Relaxed structures from a DFT study of the gas-phase reaction HfI4 + Si(OSiH3)3 → HfI3 + SiI(OSiH3)3; second reactant: a molecular model of an E′ centre, surface modeled: silica

They can include metastable forms and fragments. Learned potentials proposed many of the starting structures.

The reactants' complex (9 H, 1 Hf, 4 I, 3 O and 4 Si atoms, doublet), relaxed in ωB97X-D3(BJ):
21
pbc="F F F"
Hf 1.041 1.166 2.015
I -0.708 -0.534 3.073
I -0.062 3.138 0.614
I 2.119 2.388 4.123
I 3.1 -0.005 0.806
Si -3.053 0.984 -0.083
H -4.272 0.18 -0.339
H -2.972 2.098 -1.058
H -3.086 1.519 1.298
O -1.768 -0.027 -0.264
Si -0.166 -0.186 -0.323
O 0.396 0.485 -1.676
Si 1.709 0.979 -2.534
H 2.68 -0.133 -2.674
H 1.219 1.39 -3.871
H 2.352 2.131 -1.859
O 0.224 -1.749 -0.292
Si 0.291 -3.141 0.58
H -1.038 -3.45 1.16
H 0.694 -4.217 -0.356
H 1.299 -3.014 1.66
